Relaxed point defects in Ta4NbGe3 (I4/mcm)

Each is one defect in a periodic cell, named by the atoms that it adds and removes. Nearby atoms may have rearranged, and its site needn't be the most stable one. Unless it was free, the lattice is the bulk crystal's, which may come from another functional.

One Ta vacancy (Ge24Nb8Ta31), relaxed in r2SCAN:
63
Lattice="-6.6324 -6.6324 0 6.6324 -6.6324 0 0 0 12.0486" pbc="T T T"
Ge 0.929 -10.766 0.107
Ge -0.818 -9.019 0.107
Ge 2.307 -7.642 0.226
Ta 1.085 -2.232 1.849
Ta -1.078 -11.027 1.872
Ta -2.275 -7.697 1.861
Ta 4.408 -7.69 1.853
Ta -4.381 -5.591 1.861
Ta 2.258 -5.541 1.853
Ta -1.058 -4.374 1.873
Ge 3.216 -9.919 2.921
Ge 0.029 -6.732 2.921
Ge 3.306 -3.318 3.019
Ge -0.001 -0.01 3.019
Ta 2.275 -7.674 4.123
Ta 1.054 -11.035 4.155
Ta -1.086 -8.895 4.155
Ta -4.377 -7.693 4.15
Ta 4.382 -5.567 4.171
Ta -2.223 -5.539 4.165
Ta 1.043 -4.4 4.154
Ta -1.084 -2.273 4.154
Ge -0.9 -10.849 6.039
Ge 0.909 -9.04 5.985
Ge -2.411 -7.535 6.007
Ge 4.208 -7.537 6.014
Nb -0.003 -6.627 6.026
Nb 6.628 -6.634 6.034
Ge -4.219 -5.728 6.007
Ge 2.411 -5.741 6.014
Ge -0.897 -4.213 6.036
Nb -3.311 -3.319 6.026
Nb 3.315 -3.321 6.034
Ge 0.901 -2.415 6.007
Ta 1.072 -11.007 7.884
Ta -1.058 -8.876 7.884
Ta -4.385 -7.701 7.878
Ta 2.246 -7.702 7.882
Ta -2.252 -5.568 7.88
Ta 4.38 -5.569 7.898
Ta 1.074 -4.383 7.881
Ta -1.067 -2.243 7.881
Ge -0.005 -13.254 9.046
Ge -3.305 -9.954 9.046
Ge 0 -6.629 9.047
Ge -3.313 -3.316 9.047
Ta -1.039 -10.987 10.221
Ta 1.108 -8.841 10.233
Ta -2.232 -7.721 10.207
Ta 4.365 -7.694 10.2
Ta 2.254 -5.584 10.2
Ta -4.405 -5.548 10.207
Ta -1.064 -4.38 10.202
Ta 1.074 -2.242 10.178
Nb 0.011 -13.237 12.024
Nb -3.289 -9.938 12.024
Ge -4.214 -7.53 12.028
Nb -0.003 -6.584 11.985
Ge 4.196 -5.753 12.042
Ge -2.417 -5.733 12.047
Ge 0.919 -4.194 12.046
Nb -3.268 -3.319 11.985
Ge -0.878 -2.397 12.046

One Nb vacancy (Ge24Nb7Ta32), relaxed in r2SCAN:
63
Lattice="-6.6324 -6.6324 0 6.6324 -6.6324 0 0 0 12.0486" pbc="T T T"
Ge 0.824 -11.1 0
Ge -0.868 -9.087 0
Ge -4.467 -7.456 0
Ge 2.454 -7.501 0
Nb 0 -6.632 0
Ge -2.454 -5.764 0
Ge 4.467 -5.809 0
Ge 0.868 -4.178 0
Nb -3.316 -3.316 0
Nb 3.316 -3.316 0
Ge -0.824 -2.165 0
Ta 1.089 -8.904 1.816
Ta -2.271 -7.721 1.816
Ta 2.271 -5.544 1.816
Ta -1.089 -4.361 1.816
Ta -1.088 -10.99 1.893
Ta 4.358 -7.721 1.893
Ta -4.358 -5.544 1.893
Ta 1.088 -2.274 1.893
Ge 0 -6.632 2.946
Ge -3.316 -3.316 3.012
Ge 3.316 -3.316 3.012
Ge 0 0 3.022
Ta -1.064 -8.874 4.145
Ta 2.242 -7.696 4.145
Ta -2.242 -5.569 4.145
Ta 1.064 -4.39 4.145
Ta 1.078 -11.015 4.177
Ta -4.383 -7.711 4.177
Ta 4.383 -5.554 4.177
Ta -1.078 -2.25 4.177
Ge -0.9 -10.833 6.024
Ge 0.902 -9.04 6.024
Ge -2.407 -7.534 6.024
Ge 4.201 -7.532 6.024
Nb 0 -6.632 6.024
Ge -4.201 -5.733 6.024
Ge 2.407 -5.731 6.024
Ge -0.902 -4.225 6.024
Nb -3.316 -3.316 6.024
Nb 3.316 -3.316 6.024
Ge 0.9 -2.431 6.024
Nb 0 0 6.024
Ta 1.078 -11.015 7.871
Ta -1.064 -8.874 7.903
Ta -4.383 -7.711 7.871
Ta 2.242 -7.696 7.903
Ta -2.242 -5.569 7.903
Ta 4.383 -5.554 7.871
Ta 1.064 -4.39 7.903
Ta -1.078 -2.25 7.871
Ge -3.316 -3.316 9.036
Ge 3.316 -3.316 9.036
Ge 0 0 9.027
Ge 0 -6.632 9.102
Ta -1.088 -10.99 10.156
Ta 1.089 -8.904 10.232
Ta -2.271 -7.721 10.232
Ta 4.358 -7.721 10.156
Ta -4.358 -5.544 10.156
Ta 2.271 -5.544 10.232
Ta -1.089 -4.361 10.232
Ta 1.088 -2.274 10.156

One Ge vacancy (Ge23Nb8Ta32), relaxed in r2SCAN:
63
Lattice="-6.6324 -6.6324 0 6.6324 -6.6324 0 0 0 12.0486" pbc="T T T"
Nb -0.009 -13.25 0
Ge 0.908 -10.828 0
Nb -3.301 -9.957 0
Nb 3.293 -9.884 0
Ge -0.879 -9.041 0
Ge -4.211 -7.527 0
Nb 0.064 -6.655 0
Ge 4.094 -5.854 0
Ge -2.394 -5.71 0
Ge 0.913 -4.233 0
Ge -0.917 -2.403 0
Ta -1.08 -11.029 1.815
Ta 1.135 -8.813 1.779
Ta -2.248 -7.706 1.848
Ta 4.346 -7.709 1.845
Ta -4.39 -5.564 1.848
Ta 2.24 -5.602 1.845
Ta 1.074 -2.242 1.842
Ta -1.06 -4.376 1.854
Ge 3.31 -9.95 2.991
Ge -0.001 -6.639 2.991
Ge 6.615 -6.634 2.989
Ge 3.315 -3.333 2.989
Ta 2.259 -7.69 4.127
Ta 1.072 -11.022 4.156
Ta -1.073 -8.876 4.156
Ta -4.389 -7.706 4.153
Ta -2.244 -5.56 4.163
Ta 4.395 -5.553 4.175
Ta 1.068 -4.395 4.159
Ta -1.078 -2.248 4.159
Ge -0.886 -10.835 6.024
Ge 0.914 -9.035 6.024
Ge -2.42 -7.536 6.024
Ge 4.208 -7.535 6.024
Nb -0.006 -6.629 6.024
Nb 6.627 -6.63 6.024
Ge -4.22 -5.737 6.024
Ge 2.414 -5.74 6.024
Ge -0.896 -4.212 6.024
Nb -3.313 -3.322 6.024
Nb 3.319 -3.322 6.024
Ge 0.899 -2.417 6.024
Ta 1.072 -11.022 7.892
Ta -1.073 -8.876 7.892
Ta -4.389 -7.706 7.895
Ta 2.259 -7.69 7.921
Ta -2.244 -5.56 7.886
Ta 4.395 -5.553 7.874
Ta 1.068 -4.395 7.89
Ta -1.078 -2.248 7.89
Ge 3.31 -9.95 9.057
Ge -0.001 -6.639 9.057
Ge 6.615 -6.634 9.06
Ge 3.315 -3.333 9.06
Ta -1.08 -11.029 10.234
Ta -2.248 -7.706 10.201
Ta 4.346 -7.709 10.204
Ta -4.39 -5.564 10.201
Ta 2.24 -5.602 10.204
Ta -1.06 -4.376 10.195
Ta 1.074 -2.242 10.206
Ta 1.135 -8.813 10.269
